Relaxed structures from a DFT study of interstitial H near the interface of amorphous HfO2 on amorphous InGaZn4O7

They can include metastable forms and reference structures, such as a clean host or a free molecule. Learned potentials proposed many of the starting structures, and made any amorphous part.

A periodic cell (Ga11HHf40In11O157Zn44, net moment 1 μB), relaxed in HSE06:
264
Lattice="11 0 0 0 11 0 0 0 26.5684" pbc="T T T"
O 4.335 8.666 0.108
O 10.925 7.106 0.51
O 2.926 6.515 0.628
In 1.46 2.524 0.844
O 6.76 9.002 0.858
O 9.714 9.489 0.856
Zn 0.141 10.811 0.99
Zn 7.306 7.134 1.086
O 6.174 5.557 1.303
Zn 5.873 1.802 1.39
Zn 2.827 8.407 1.403
O 5.08 0.008 1.464
O 1.304 4.493 1.451
In 7.993 10.525 1.521
O 1.721 9.912 1.824
Zn 4.4 6.013 1.901
O 10.854 1.599 1.984
Zn 10.155 7.847 2.14
Zn 3.276 0.084 2.234
O 7.806 1.433 2.276
Zn 5.499 9.243 2.412
O 2.606 1.891 2.479
O 5.372 3.241 2.552
Ga 9.292 2.369 2.748
O 8.88 4.134 2.674
Zn 6.894 4.366 2.7
O 8.415 7.301 2.811
O 4.283 7.834 2.768
H 0.615 9.598 3.121
Zn 1.5 5.185 3.205
O 7.022 9.972 3.529
O 3.483 5.474 3.609
O 0.114 6.526 3.618
Zn 0.977 1.892 3.722
O 10.836 9.323 3.695
In 3.745 3.237 3.751
O 4.018 10.561 4.016
In 9.024 5.694 4.132
Zn 5.796 0.27 4.393
O 1.735 3.574 4.427
Zn 7.81 8.53 4.43
O 9.986 1.896 4.474
Ga 3.805 7.141 4.466
O 7.069 4.882 4.616
O 2.323 8.317 4.649
Ga 0.564 7.851 4.795
Zn 10.203 10.962 4.757
O 5.018 2.087 5.036
O 1.322 0.325 5.108
Ga 2.788 10.047 5.217
Zn 6.385 3.359 5.515
O 5.185 7.457 5.609
O 8.261 7.185 5.652
Zn 1.023 4.662 5.946
O 10.026 4.97 5.853
O 8.935 10.389 6.045
Zn 9.572 3.062 6.101
Zn 6.519 6.1 6.152
O 2.264 6.041 6.441
O 6.056 10.864 6.36
O 0.036 7.953 6.513
Ga 1.213 1.358 6.669
O 7.79 2.414 6.721
Zn 4.696 1.306 6.78
Zn 5.385 9.007 6.784
Ga 7.733 0.503 6.914
O 0.453 2.986 6.934
O 5.347 4.514 6.909
O 3.391 9.565 6.907
In 9.458 6.578 7.325
O 2.871 1.15 7.428
Zn 10.203 9.573 7.36
Zn 3.671 5.244 7.524
O 0.114 0.302 7.706
Zn 1.932 7.548 7.679
O 7.628 5.54 7.976
In 6.59 3.657 8.442
O 6.355 8.34 8.371
O 5.259 2.015 8.514
Ga 2.689 10.451 8.48
O 7.739 0.247 8.724
Zn 0.647 3.897 8.735
O 10.694 5.592 8.73
O 9.42 8.392 8.735
O 1.462 9.08 8.808
O 2.61 4.128 8.948
O 3.51 6.886 8.907
Zn 3.336 2.34 9.223
Ga 0.254 0.925 9.442
Zn 4.646 8.356 9.486
Zn 5.773 0.516 9.601
In 6.736 6.455 9.623
O 4.206 10.25 9.621
O 2.049 0.751 9.835
O 10.689 2.591 9.817
In 7.73 9.337 9.789
O 5.365 4.888 10.055
In 10.955 8.95 10.297
Zn 8.286 1.36 10.407
O 7.38 3.12 10.414
O 10.129 10.876 10.388
In 3.323 5.496 10.484
Ga 10.283 5.934 10.464
O 8.435 6.126 10.877
O 6.067 7.989 10.875
O 4.071 2.089 11.059
O 0.536 7.132 11.063
O 6.939 10.98 11.079
Zn 5.581 3.333 11.375
O 8.949 8.862 11.482
In 3.334 10.99 11.539
Zn 8.429 4.276 11.632
O 10.425 4.566 11.714
Zn 10.762 2.634 11.772
O 1.602 9.806 11.931
O 2.289 4.612 12.1
O 3.715 6.9 12.114
Zn 2.06 7.955 12.167
Zn 9.405 10.623 12.232
O 9.082 1.606 12.293
Zn 2.743 2.685 12.404
Zn 8.294 7.392 12.539
Ga 5.166 7.961 12.573
O 4.714 9.75 12.592
Zn 6.374 10.795 12.924
O 1.018 1.844 12.977
Zn 0.56 5.457 13.075
O 5.142 4.017 13.177
O 6.538 7.045 13.432
O 3.711 0.949 13.468
O 8.178 4.115 13.562
Zn 3.489 5.135 13.622
Zn 1.037 10.875 13.684
O 6.532 1.626 13.771
Ga 8.258 2.283 13.846
O 1.374 7.141 13.779
O 9.535 6.675 13.888
O 10.192 9.99 13.877
Zn 6.487 5.101 13.97
Zn 10.729 8.138 14.325
O 7.156 9.607 14.283
O 2.949 3.215 14.411
O 10.92 4.282 14.642
Zn 4.066 10.276 14.609
Hf 4.799 2.251 14.671
O 4.5 8.227 14.738
O 2.168 9.75 14.898
Hf 1.126 2.705 14.975
O 9.279 1.544 15.181
Hf 9.267 5.272 15.344
O 3.088 5.78 15.437
Hf 2.559 7.736 15.416
Hf 8.727 10.348 15.368
Hf 6.496 7.862 15.522
O 0.949 0.88 15.604
O 7.254 5.912 15.615
O 4.759 0.71 16.019
O 5.089 3.786 16.038
O 8.457 8.366 16.108
O 8.175 3.784 16.235
O 0.626 7.969 16.157
O 7.521 0.475 16.55
O 10.226 10.019 16.623
O 1.809 3.332 16.806
Hf 1.285 10.293 16.859
O 5.366 6.579 17.011
O 5.86 9.113 17.009
Hf 3.369 4.643 17.103
O 9.8 6.043 17.132
Hf 8.709 2.088 17.211
O 2.879 8.78 17.191
Hf 6.573 4.729 17.363
Hf 10.073 8.054 17.453
Hf 5.829 0.079 17.656
O 1.914 0.715 18.075
O 10.223 3.526 18.051
Hf 4.454 7.939 18.174
O 10.122 1.051 18.292
O 7.217 2.866 18.32
O 2.954 6.23 18.305
Hf 0.884 2.322 18.494
O 4.859 4.273 18.489
O 0.298 9.407 18.638
O 7.655 5.827 18.742
O 8.727 8.672 18.913
O 7.464 0.288 19.008
O 4.714 9.888 18.959
O 5.069 1.497 19.205
O 2.291 3.805 19.212
Hf 9.524 5.106 19.175
O 0.287 6.875 19.337
Hf 9.332 10.615 19.545
O 5.606 7.428 19.825
Hf 4.158 3.238 20.071
Hf 1.831 5.688 20.058
Hf 7.171 1.984 20.299
Hf 7.63 7.684 20.273
O 8.614 3.634 20.366
Hf 1.039 8.768 20.358
O 0.591 2.012 20.502
O 2.366 10.316 20.529
Hf 4.323 10.977 20.538
O 2.734 7.58 20.6
O 10.909 4.68 20.719
O 8.948 1.119 20.839
O 8.956 6.404 20.914
O 10.843 10.344 21.033
O 5.868 3.417 21.096
O 3.291 1.672 21.151
O 3.552 5.015 21.169
O 8.312 9.516 21.277
O 6.123 0.521 21.424
Hf 9.972 2.735 21.553
Hf 4.657 7.391 21.652
Hf 1.543 0.717 21.787
O 4.679 9.447 21.876
O 6.676 7.98 22.143
O 10.911 7.994 22.054
O 1.375 5.96 22.289
Hf 10.201 5.887 22.429
O 7.823 2.536 22.659
O 5.694 5.891 22.655
Hf 6.556 10.036 22.695
Hf 9.829 9.869 22.81
O 10.822 1.163 22.927
Hf 6.516 4.077 22.946
O 1.627 9.72 22.945
O 1.72 3.314 22.981
Hf 2.953 4.726 23.122
O 10.269 3.941 23.181
O 3.52 7.285 23.34
O 8.241 5.499 23.41
Hf 1.488 7.718 23.442
O 8.24 10.889 23.548
O 4.596 3.498 23.614
O 2.337 1.025 23.721
O 8.782 8.287 23.779
Hf 7.073 7.08 24.081
O 5.689 0.602 24.224
O 10.923 6.723 24.449
Hf 0.519 2.491 24.461
O 5.995 8.89 24.481
Hf 7.732 1.524 24.625
O 10.764 9.659 24.681
Hf 4.024 1.904 24.826
O 7.156 3.592 24.944
Zn 9.112 4.149 24.873
O 2.439 5.7 24.85
Hf 1.81 10.453 24.896
O 9.519 2.101 25.086
O 5.56 6.146 25.262
O 2.113 8.448 25.256
Hf 3.878 7.201 25.443
O 2.358 2.901 25.587
Hf 9.822 8.098 25.605
O 3.607 0.033 25.712
O 10.959 4.113 25.722
O 8.167 7.002 25.896
O 0.817 0.853 26.027
Hf 5.519 10.216 26.02
Zn 5.891 4.416 26.244
O 7.241 0.419 26.297
O 5.077 2.621 26.341
Hf 1.074 5.636 26.38

A periodic cell (Ga11HHf40In11O157Zn44, charge -1), relaxed in HSE06:
264
Lattice="11 0 0 0 11 0 0 0 26.5684" pbc="T T T"
O 4.455 8.633 0.09
O 2.993 6.502 0.612
O 10.964 7.095 0.557
O 9.748 9.451 0.745
In 1.48 2.557 0.839
O 6.834 9.048 0.924
Zn 7.342 7.151 1.088
Zn 0.095 10.847 1.051
O 6.178 5.585 1.279
Zn 2.873 8.409 1.332
Zn 5.83 1.871 1.446
O 1.859 10.005 1.36
O 5.14 0.028 1.483
O 1.384 4.522 1.454
In 8.045 10.602 1.632
O 10.849 1.734 1.935
Zn 4.402 5.965 1.94
Zn 3.293 0.085 2.137
O 7.663 1.612 2.237
Zn 10.165 7.977 2.174
Zn 5.544 9.212 2.446
O 2.584 1.869 2.485
O 5.248 3.377 2.525
O 8.856 4.177 2.641
Ga 9.242 2.402 2.707
Zn 6.88 4.372 2.674
O 8.425 7.241 2.765
O 4.256 7.843 2.765
H 9.518 10.929 2.762
Zn 1.481 5.166 3.227
O 3.439 5.489 3.647
O 6.991 9.951 3.608
Zn 0.904 1.858 3.706
O 0.11 6.398 3.743
In 3.675 3.219 3.758
O 10.275 8.997 3.976
O 3.946 10.548 3.977
In 9.023 5.687 4.114
Zn 8.172 8.598 4.342
Zn 5.728 0.209 4.405
O 9.916 1.952 4.445
Ga 3.714 7.179 4.445
Zn 9.882 10.915 4.444
O 1.698 3.527 4.455
O 7.045 4.874 4.604
O 2.2 8.317 4.633
Ga 0.423 7.844 4.837
O 4.983 2.075 5.021
O 1.262 0.319 5.064
Ga 2.689 10.048 5.16
Zn 6.319 3.376 5.49
O 8.221 7.178 5.67
O 5.031 7.427 5.676
Zn 0.937 4.628 5.932
O 9.949 4.935 5.891
Zn 9.503 3.031 6.064
Zn 6.479 6.15 6.056
O 8.918 10.531 6.084
O 5.987 10.873 6.395
O 2.177 5.97 6.502
Ga 1.141 1.308 6.627
O 0.031 7.899 6.626
O 7.709 2.442 6.749
Zn 4.619 1.303 6.765
Zn 5.317 9.01 6.766
Ga 7.655 0.534 6.937
O 0.367 2.922 6.943
O 5.331 4.535 6.899
O 3.323 9.621 6.866
In 9.411 6.545 7.322
Zn 10.124 9.568 7.279
O 2.809 1.193 7.428
Zn 3.651 5.25 7.502
Zn 1.833 7.485 7.708
O 0.216 0.174 7.754
O 7.608 5.521 8.025
In 6.562 3.66 8.422
O 6.308 8.347 8.366
O 5.226 2.028 8.496
Ga 2.628 10.446 8.457
O 7.695 0.263 8.744
Zn 0.619 3.878 8.708
O 10.662 5.58 8.746
O 9.355 8.413 8.726
O 3.506 6.855 8.905
O 1.526 9.001 8.911
O 2.577 4.116 8.962
Zn 3.297 2.328 9.211
Ga 0.254 0.902 9.451
Zn 4.597 8.354 9.475
Zn 5.729 0.532 9.593
In 6.707 6.457 9.627
O 4.182 10.252 9.593
O 10.677 2.566 9.812
In 7.673 9.342 9.79
O 2.044 0.74 9.855
O 5.352 4.877 10.058
In 10.895 8.919 10.239
Zn 8.254 1.345 10.428
O 7.363 3.11 10.404
O 10.123 10.858 10.395
In 3.312 5.478 10.479
Ga 10.253 5.911 10.477
O 8.408 6.111 10.892
O 6.038 7.983 10.868
O 4.069 2.078 11.048
O 0.471 7.137 11.094
O 6.888 10.983 11.08
Zn 5.57 3.324 11.368
O 8.902 8.862 11.476
In 3.336 10.971 11.53
Zn 8.408 4.257 11.634
O 10.411 4.543 11.718
Zn 10.758 2.615 11.768
O 1.612 9.814 11.967
O 2.289 4.598 12.101
O 3.696 6.901 12.095
Zn 2.033 7.956 12.161
Zn 9.424 10.6 12.237
O 9.075 1.584 12.294
Zn 2.747 2.664 12.403
Zn 8.292 7.384 12.549
Ga 5.152 7.942 12.583
O 4.715 9.734 12.594
Zn 6.374 10.78 12.934
O 1.018 1.839 12.973
Zn 0.554 5.447 13.074
O 5.145 4.008 13.171
O 6.535 7.027 13.43
O 3.729 0.938 13.461
O 8.177 4.094 13.562
Zn 3.482 5.112 13.629
Zn 1.056 10.855 13.69
O 6.543 1.614 13.781
O 1.391 7.12 13.785
Ga 8.272 2.266 13.863
O 9.546 6.66 13.885
O 10.203 9.966 13.878
Zn 6.488 5.081 13.984
Zn 10.746 8.117 14.337
O 7.174 9.594 14.282
O 2.956 3.196 14.405
O 10.93 4.268 14.639
Zn 4.077 10.263 14.609
Hf 4.809 2.236 14.677
O 4.516 8.205 14.733
O 2.192 9.724 14.908
Hf 1.133 2.688 14.979
O 9.311 1.531 15.185
Hf 9.282 5.259 15.352
O 3.109 5.757 15.444
Hf 2.58 7.713 15.431
Hf 8.746 10.328 15.375
Hf 6.511 7.848 15.531
O 0.978 0.853 15.587
O 7.273 5.895 15.614
O 4.776 0.697 16.023
O 5.11 3.771 16.036
O 8.477 8.35 16.11
O 8.202 3.763 16.238
O 0.649 7.951 16.163
O 7.54 0.47 16.54
O 10.252 10 16.62
O 1.829 3.31 16.8
Hf 1.312 10.28 16.863
O 5.402 6.581 17.018
O 5.878 9.112 17.003
Hf 3.391 4.618 17.118
O 9.831 6.034 17.127
Hf 8.735 2.069 17.232
O 2.905 8.768 17.201
Hf 6.607 4.719 17.38
Hf 10.101 8.042 17.467
Hf 5.858 0.078 17.665
O 1.95 0.706 18.065
O 10.259 3.513 18.052
Hf 4.483 7.93 18.192
O 10.167 1.038 18.288
O 7.254 2.87 18.335
O 2.989 6.22 18.295
Hf 0.916 2.307 18.511
O 4.895 4.263 18.492
O 0.324 9.406 18.647
O 7.698 5.807 18.741
O 8.753 8.672 18.908
O 7.52 0.306 18.997
O 4.752 9.882 18.965
O 5.097 1.487 19.201
O 2.339 3.799 19.192
Hf 9.569 5.096 19.188
O 0.33 6.874 19.326
Hf 9.381 10.606 19.567
O 5.663 7.434 19.824
Hf 4.2 3.226 20.086
Hf 1.872 5.68 20.066
Hf 7.228 1.989 20.324
Hf 7.683 7.692 20.297
O 8.677 3.633 20.368
Hf 1.093 8.766 20.36
O 0.655 1.996 20.513
O 2.415 10.311 20.548
O 2.8 7.577 20.569
Hf 4.371 10.972 20.552
O 10.974 4.677 20.713
O 9.009 1.123 20.838
O 9.016 6.408 20.918
O 5.912 3.416 21.094
O 10.905 10.341 21.051
O 3.35 1.662 21.185
O 3.582 4.99 21.166
O 8.375 9.517 21.27
O 6.177 0.522 21.419
Hf 10.039 2.736 21.567
Hf 4.713 7.4 21.657
Hf 1.601 0.7 21.843
O 4.735 9.455 21.889
O 6.729 8 22.15
O 10.986 8.003 22.056
O 1.434 5.97 22.287
Hf 10.258 5.902 22.456
O 7.87 2.545 22.637
O 5.764 5.89 22.599
Hf 6.614 10.053 22.721
Hf 9.898 9.863 22.837
O 10.865 1.17 22.927
O 1.768 3.288 22.973
Hf 6.569 4.082 22.955
O 1.714 9.737 23.005
Hf 2.987 4.71 23.126
O 10.327 3.958 23.178
O 3.582 7.293 23.339
O 8.298 5.502 23.413
Hf 1.548 7.735 23.471
O 8.31 10.902 23.54
O 4.647 3.499 23.61
O 2.355 1.017 23.789
O 8.853 8.285 23.772
Hf 7.144 7.091 24.08
O 5.775 0.607 24.219
Hf 0.579 2.468 24.483
O 10.985 6.715 24.458
O 6.092 8.908 24.489
Hf 7.783 1.515 24.652
O 10.843 9.63 24.677
Hf 4.079 1.903 24.835
O 2.491 5.695 24.84
O 7.216 3.59 24.942
Zn 9.179 4.146 24.879
Hf 1.873 10.444 25.025
O 9.573 2.119 25.074
O 5.624 6.12 25.204
O 2.182 8.414 25.286
Hf 3.95 7.179 25.44
O 2.432 2.906 25.598
O 3.712 0.038 25.715
O 0.032 4.109 25.732
Hf 9.87 8.108 25.651
O 8.2 7.014 25.893
O 0.821 0.893 26.022
Hf 5.622 10.216 26.063
Zn 5.948 4.423 26.239
O 7.359 0.387 26.298
O 5.144 2.624 26.334
Hf 1.125 5.66 26.389

A periodic cell (Ga11HHf40In11O157Zn44, charge -1), relaxed in HSE06:
264
Lattice="11 0 0 0 11 0 0 0 26.5684" pbc="T T T"
O 4.427 8.659 0.029
O 0.006 7.04 0.53
O 3.05 6.484 0.564
O 9.659 9.293 0.777
In 1.476 2.564 0.907
O 6.785 9.018 0.879
Zn 7.326 7.141 1.065
Zn 0.009 10.693 1.06
O 1.848 9.973 1.242
O 6.181 5.58 1.26
Zn 2.884 8.375 1.29
O 1.52 4.565 1.448
Zn 5.646 1.868 1.496
O 5.079 10.993 1.464
In 8.001 10.534 1.646
Zn 4.373 5.866 1.934
H 0.049 2.43 2.112
Zn 3.246 0.038 2.159
Zn 10.163 7.831 2.153
O 9.719 0.522 2.377
O 5.061 3.504 2.41
Zn 5.522 9.199 2.463
O 2.554 1.812 2.556
O 8.729 3.945 2.682
Zn 6.78 4.351 2.673
O 8.43 7.114 2.744
O 4.232 7.829 2.718
O 7.183 1.457 2.816
Ga 8.908 2.162 2.984
Zn 1.478 5.221 3.215
O 7.072 9.826 3.535
Zn 0.81 2.02 3.688
O 3.417 5.524 3.683
O 0.081 6.434 3.702
In 3.626 3.245 3.792
O 10.263 9.029 3.889
O 4.059 10.568 3.96
In 8.996 5.583 4.088
Zn 5.929 0.387 4.186
Zn 8.214 8.525 4.321
Ga 3.711 7.224 4.417
Zn 10.051 10.905 4.421
O 1.664 3.598 4.463
O 9.937 1.952 4.562
O 6.998 4.885 4.577
O 2.201 8.38 4.606
Ga 0.42 7.895 4.787
O 1.286 0.351 5.026
O 4.945 2.175 5.022
Ga 2.76 10.107 5.124
Zn 6.311 3.408 5.532
O 5.04 7.483 5.631
O 8.219 7.144 5.663
O 9.957 4.942 5.873
Zn 0.945 4.672 5.957
Zn 6.458 6.189 6.017
O 8.964 10.541 6.032
Zn 9.534 3.052 6.17
O 6.058 10.934 6.242
O 2.187 6.004 6.515
Ga 1.162 1.334 6.601
O 0.023 7.923 6.572
Zn 4.643 1.266 6.704
Zn 5.392 9.085 6.674
O 7.727 2.472 6.756
O 3.397 9.694 6.831
Ga 7.7 0.547 6.884
O 5.372 4.615 6.926
O 0.41 2.957 6.965
In 9.425 6.562 7.307
Zn 10.141 9.595 7.26
O 2.83 1.223 7.4
Zn 3.672 5.292 7.511
O 0.214 0.218 7.726
Zn 1.818 7.495 7.706
O 7.677 5.506 8.066
O 6.337 8.383 8.311
In 6.584 3.671 8.432
Ga 2.664 10.474 8.425
O 5.246 2.034 8.45
O 7.71 0.272 8.699
Zn 0.664 3.907 8.73
O 10.707 5.615 8.731
O 9.386 8.432 8.707
O 3.519 6.875 8.907
O 1.535 9.038 8.854
O 2.616 4.137 8.966
Zn 3.334 2.341 9.18
Ga 0.279 0.928 9.427
Zn 4.633 8.374 9.402
Zn 5.758 0.549 9.559
In 6.742 6.465 9.618
O 4.208 10.269 9.57
O 2.068 0.753 9.828
O 10.703 2.589 9.809
In 7.698 9.358 9.757
O 5.384 4.889 10.068
In 10.925 8.949 10.222
Zn 8.283 1.347 10.409
O 7.387 3.111 10.406
O 10.142 10.885 10.374
In 3.347 5.495 10.484
Ga 10.281 5.936 10.464
O 6.061 8.001 10.825
O 8.439 6.129 10.895
O 4.09 2.088 11.031
O 0.5 7.166 11.07
O 6.911 10.996 11.052
Zn 5.594 3.325 11.371
O 8.922 8.883 11.455
In 3.363 10.981 11.507
Zn 8.438 4.27 11.623
O 10.442 4.564 11.705
Zn 10.78 2.628 11.764
O 1.634 9.828 11.944
O 2.316 4.606 12.103
O 3.719 6.915 12.093
Zn 2.054 7.969 12.154
Zn 9.448 10.612 12.225
O 9.098 1.594 12.287
Zn 2.77 2.668 12.398
Zn 8.322 7.407 12.54
Ga 5.184 7.954 12.54
O 4.74 9.74 12.577
Zn 6.399 10.79 12.913
O 1.038 1.849 12.97
Zn 0.579 5.449 13.074
O 5.165 4.013 13.172
O 3.753 0.943 13.447
O 6.554 7.047 13.409
O 8.198 4.104 13.551
Zn 3.504 5.112 13.634
Zn 1.074 10.865 13.68
O 6.562 1.619 13.772
O 1.406 7.13 13.774
Ga 8.289 2.275 13.851
O 9.559 6.676 13.885
O 10.218 9.977 13.87
Zn 6.51 5.1 13.962
Zn 10.765 8.129 14.335
O 7.19 9.609 14.277
O 2.973 3.195 14.41
O 10.943 4.277 14.637
Zn 4.094 10.267 14.597
Hf 4.829 2.237 14.676
O 4.532 8.221 14.742
O 2.204 9.731 14.897
Hf 1.148 2.696 14.982
O 9.318 1.54 15.183
Hf 9.293 5.271 15.347
O 3.12 5.762 15.442
Hf 2.595 7.721 15.423
Hf 8.761 10.338 15.374
Hf 6.519 7.861 15.525
O 0.995 0.86 15.584
O 7.279 5.907 15.601
O 4.794 0.7 16.02
O 5.119 3.773 16.037
O 8.485 8.363 16.114
O 8.21 3.777 16.237
O 0.664 7.951 16.16
O 7.559 0.469 16.557
O 10.274 10.004 16.61
O 1.833 3.312 16.807
Hf 1.327 10.284 16.86
O 5.413 6.584 17.017
O 5.891 9.114 17.014
Hf 3.398 4.618 17.116
O 9.834 6.041 17.124
Hf 8.746 2.082 17.228
O 2.915 8.773 17.193
Hf 6.611 4.725 17.374
Hf 10.115 8.048 17.466
Hf 5.866 0.077 17.675
O 1.95 0.707 18.075
O 10.265 3.515 18.056
Hf 4.49 7.935 18.189
O 10.161 1.039 18.299
O 7.257 2.862 18.331
O 2.996 6.219 18.292
Hf 0.915 2.305 18.53
O 4.899 4.26 18.493
O 0.341 9.41 18.645
O 7.702 5.806 18.74
O 8.773 8.679 18.918
O 7.506 0.289 19.022
O 4.736 9.89 18.967
O 5.092 1.487 19.212
O 2.338 3.793 19.201
Hf 9.571 5.098 19.193
O 0.329 6.869 19.318
Hf 9.379 10.613 19.587
O 5.675 7.444 19.816
Hf 4.202 3.219 20.085
Hf 1.873 5.684 20.06
Hf 7.225 1.989 20.327
Hf 7.695 7.698 20.298
O 8.674 3.634 20.377
Hf 1.092 8.774 20.362
O 0.653 1.99 20.534
O 2.801 7.582 20.564
O 2.414 10.31 20.606
Hf 4.371 10.972 20.569
O 10.973 4.672 20.718
O 9.002 1.13 20.848
O 9.024 6.413 20.915
O 5.912 3.414 21.099
O 10.902 10.344 21.065
O 3.354 1.66 21.225
O 3.589 4.987 21.154
O 8.378 9.527 21.291
O 6.175 0.53 21.438
Hf 10.033 2.738 21.584
Hf 4.723 7.397 21.647
Hf 1.591 0.707 21.891
O 4.755 9.453 21.887
O 0 8 22.05
O 6.74 7.989 22.145
O 1.448 5.96 22.27
Hf 10.266 5.901 22.457
O 5.752 5.883 22.593
O 7.871 2.543 22.661
Hf 6.639 10.047 22.718
O 10.836 1.172 22.946
Hf 9.925 9.868 22.878
O 1.767 3.254 22.996
Hf 6.567 4.077 22.962
Hf 2.985 4.682 23.1
O 1.634 9.757 23.072
O 10.336 3.957 23.198
O 3.595 7.346 23.327
O 8.294 5.488 23.396
Hf 1.567 7.731 23.46
O 4.642 3.485 23.617
O 8.315 10.892 23.585
O 8.877 8.263 23.766
O 2.266 1.009 23.882
Hf 7.154 7.084 24.071
O 5.786 0.602 24.256
O 0.001 6.698 24.424
Hf 0.56 2.457 24.524
O 6.121 8.909 24.485
Hf 7.77 1.518 24.684
Hf 4.043 1.903 24.849
O 2.522 5.691 24.793
O 10.787 9.671 24.771
Zn 9.176 4.155 24.891
O 7.215 3.59 24.954
O 9.563 2.119 25.103
Hf 1.829 10.424 25.143
O 5.641 6.113 25.188
O 2.143 8.383 25.295
Hf 3.978 7.182 25.406
O 2.41 2.899 25.649
Hf 9.875 8.056 25.65
O 3.699 0.044 25.714
O 0.028 4.107 25.757
O 8.21 6.96 25.879
Hf 5.612 10.227 26.058
O 0.764 0.903 26.174
Zn 5.944 4.417 26.239
O 5.131 2.614 26.331
O 7.334 0.481 26.412
Hf 1.185 5.631 26.363
